Relaxed surfaces of Sb2NiLiCuZn (R3m)

Miller indices refer to the conventional cell with roughly a = 4.2 Å, c = 20.5 Å. A slab's termination, or an adsorbate's site, needn't be the most stable one. Unless it was free, the lattice is the bulk crystal's, which may come from another functional.

A (0001) slab (2 Cu, 2 Li, 2 Ni, 4 Sb and 2 Zn atoms), relaxed in RPBE with the first 6 atoms held:
12
Lattice="4.2759 0 0 -2.1379 3.703 0 0 0 26.7082" pbc="T T F"
Zn 2.138 1.234 10.788
Ni 0 2.469 11.551
Sb 0 0 12.494
Li 0 2.469 14.214
Cu 0 0 15.191
Sb 2.138 1.234 16.052
Li 0 0 7.401
Cu 2.138 1.234 8.253
Sb 0 2.469 8.823
Zn 0 0 17.859
Ni 2.138 1.234 18.64
Sb 0 2.469 19.427

A (0001) slab with H added as an adsorbate (6 Cu, 1 H, 6 Li, 6 Ni, 12 Sb and 6 Zn atoms), relaxed in RPBE with the first 27 atoms held:
37
Lattice="0 7.4061 0 -6.4138 3.703 0 0 0 26.7082" pbc="T T F"
Sb -4.276 2.469 6.031
Sb 0 2.469 6.031
Sb -2.138 6.172 6.031
Ni -2.138 1.234 6.818
Ni -4.276 4.937 6.818
Ni 0 4.937 6.818
Zn 0 0 7.6
Zn -2.138 3.703 7.6
Zn -4.276 7.406 7.6
Sb -2.138 1.234 9.406
Sb -4.276 4.937 9.406
Sb 0 4.937 9.406
Cu 0 0 10.267
Cu -2.138 3.703 10.267
Cu -4.276 7.406 10.267
Li -4.276 2.469 11.244
Li 0 2.469 11.244
Li -2.138 6.172 11.244
Sb 0 0 12.964
Sb -2.138 3.703 12.964
Sb -4.276 7.406 12.964
Ni -4.276 2.469 13.907
Ni 0 2.469 13.907
Ni -2.138 6.172 13.907
Zn -2.138 1.234 14.67
Zn -4.276 4.937 14.67
Zn 0 4.937 14.67
Sb -0.001 2.469 16.546
Sb -2.137 6.172 16.546
Sb -4.276 9.874 16.546
Cu -2.138 1.234 17.204
Cu 0 4.937 17.204
Cu -4.276 4.937 17.375
Li -6.31 3.763 18.202
Li -2.241 3.763 18.202
Li -4.276 7.287 18.202
H -4.276 4.937 18.983

A (0001) slab with H added as an adsorbate (6 Cu, 1 H, 6 Li, 6 Ni, 12 Sb and 6 Zn atoms), relaxed in RPBE with the first 27 atoms held:
37
Lattice="0 7.4061 0 -6.4138 3.703 0 0 0 26.7082" pbc="T T F"
Li 0 0 6.151
Li -2.138 3.703 6.151
Li -4.276 7.406 6.151
Cu -2.138 1.234 7.003
Cu -4.276 4.937 7.003
Cu 0 4.937 7.003
Sb -4.276 2.469 7.573
Sb 0 2.469 7.573
Sb -2.138 6.172 7.573
Zn -2.138 1.234 9.538
Zn -4.276 4.937 9.538
Zn 0 4.937 9.538
Ni -4.276 2.469 10.301
Ni 0 2.469 10.301
Ni -2.138 6.172 10.301
Sb 0 0 11.244
Sb -2.138 3.703 11.244
Sb -4.276 7.406 11.244
Li -4.276 2.469 12.964
Li 0 2.469 12.964
Li -2.138 6.172 12.964
Cu 0 0 13.941
Cu -2.138 3.703 13.941
Cu -4.276 7.406 13.941
Sb -2.138 1.234 14.802
Sb -4.276 4.937 14.802
Sb 0 4.937 14.802
Zn -6.388 3.717 16.587
Zn -2.166 3.719 16.587
Zn -4.275 7.377 16.587
Ni -4.278 4.939 17.446
Ni -6.413 8.641 17.367
Ni -2.138 8.639 17.367
Sb -0.051 2.498 18.221
Sb -2.089 6.199 18.222
Sb -4.275 9.819 18.222
H -4.297 4.95 18.948
